Relaxed surfaces of K2PbO2 (P-1)

Miller indices refer to the conventional cell with roughly a = 7.3 Å, b = 7.5 Å, c = 10.0 Å, alpha = 84.7°, beta = 69.9°, gamma = 61.2°. A slab's termination, or an adsorbate's site, needn't be the most stable one. Unless it was free, the lattice is the bulk crystal's, which may come from another functional.

A (01-1) slab (16 K, 16 O and 8 Pb atoms), relaxed in r2SCAN:
40
Lattice="7.3171 0 0 0.2976 10.9521 0 0 0 24.4745" pbc="T T F"
K 0.894 2.588 7.839
K 4.563 2.909 7.75
Pb 1.072 6.112 7.928
K 4.688 6.406 8.042
O 2.62 4.68 8.087
K 1.139 10.115 8.194
O 6.139 0.848 8.285
O 6.673 4.739 8.306
O 2.897 0.81 8.42
Pb 4.897 10.364 8.354
O 0.944 6.471 10.135
Pb 6.682 4.959 10.538
O 4.658 10.339 10.62
Pb 2.691 0.847 10.658
K 2.913 4.74 10.672
O 5.052 6.308 10.685
O 1.43 10.369 10.795
K 6.368 1.1 10.95
K 2.991 8.173 10.963
K 6.732 8.453 11.046
K 4.804 9.988 13.428
K 4.871 6.389 13.524
K 1.228 10.268 13.512
O 2.789 8.072 13.68
O 6.187 1.181 13.789
K 1.008 2.749 13.802
Pb 1.231 6.642 13.816
Pb 4.556 2.53 13.936
O 6.879 8.103 13.855
O 2.977 1.018 14.34
O 1.025 6.68 16.054
Pb 6.639 8.078 16.121
O 4.566 2.751 16.168
O 5.1 6.641 16.189
K 3.08 8.327 16.281
K 6.551 1.084 16.432
O 1.301 2.809 16.388
Pb 2.85 1.378 16.546
K 3.027 4.901 16.635
K 6.676 4.58 16.724

A (010) slab (16 K, 16 O and 8 Pb atoms), relaxed in r2SCAN:
40
Lattice="7.3171 0 0 -3.3956 9.3602 0 0 0 27.9156" pbc="T T F"
K 6.342 1.72 7.995
Pb 2.756 1.542 8.098
O 4.304 0.46 9.007
O 1.115 0.591 8.975
Pb 4.647 4.753 9.047
K 0.99 5.014 8.973
O -1.072 3.645 9.916
O 2.947 3.737 10.117
K 2.997 8.387 10.098
K -0.771 8.183 10.264
O 4.51 6.225 10.71
K 0.892 2.059 11.109
K 4.512 1.82 11.237
O 1.32 6.424 11.179
Pb 2.922 5.226 11.86
K -0.815 5.169 12.066
O 2.467 0.409 12.55
O 6.573 0.467 12.635
K 1.142 8.318 13.34
Pb -2.461 8.693 13.51
Pb 6.313 1.861 14.406
K 2.71 2.237 14.576
O 0.675 0.728 15.281
O 4.781 0.785 15.366
K 4.667 5.386 15.85
Pb 0.93 5.329 16.055
O 2.532 4.131 16.737
K -0.66 8.735 16.679
K 2.96 8.495 16.806
O -0.658 4.33 17.205
K 4.624 2.371 17.652
K 0.856 2.167 17.817
O 0.905 6.818 17.799
O -2.393 6.91 18
O 6.133 0.604 18.941
O 2.944 0.734 18.908
K 2.862 5.541 18.942
Pb -0.794 5.802 18.869
Pb 1.097 9.012 19.818
K -2.49 8.835 19.92
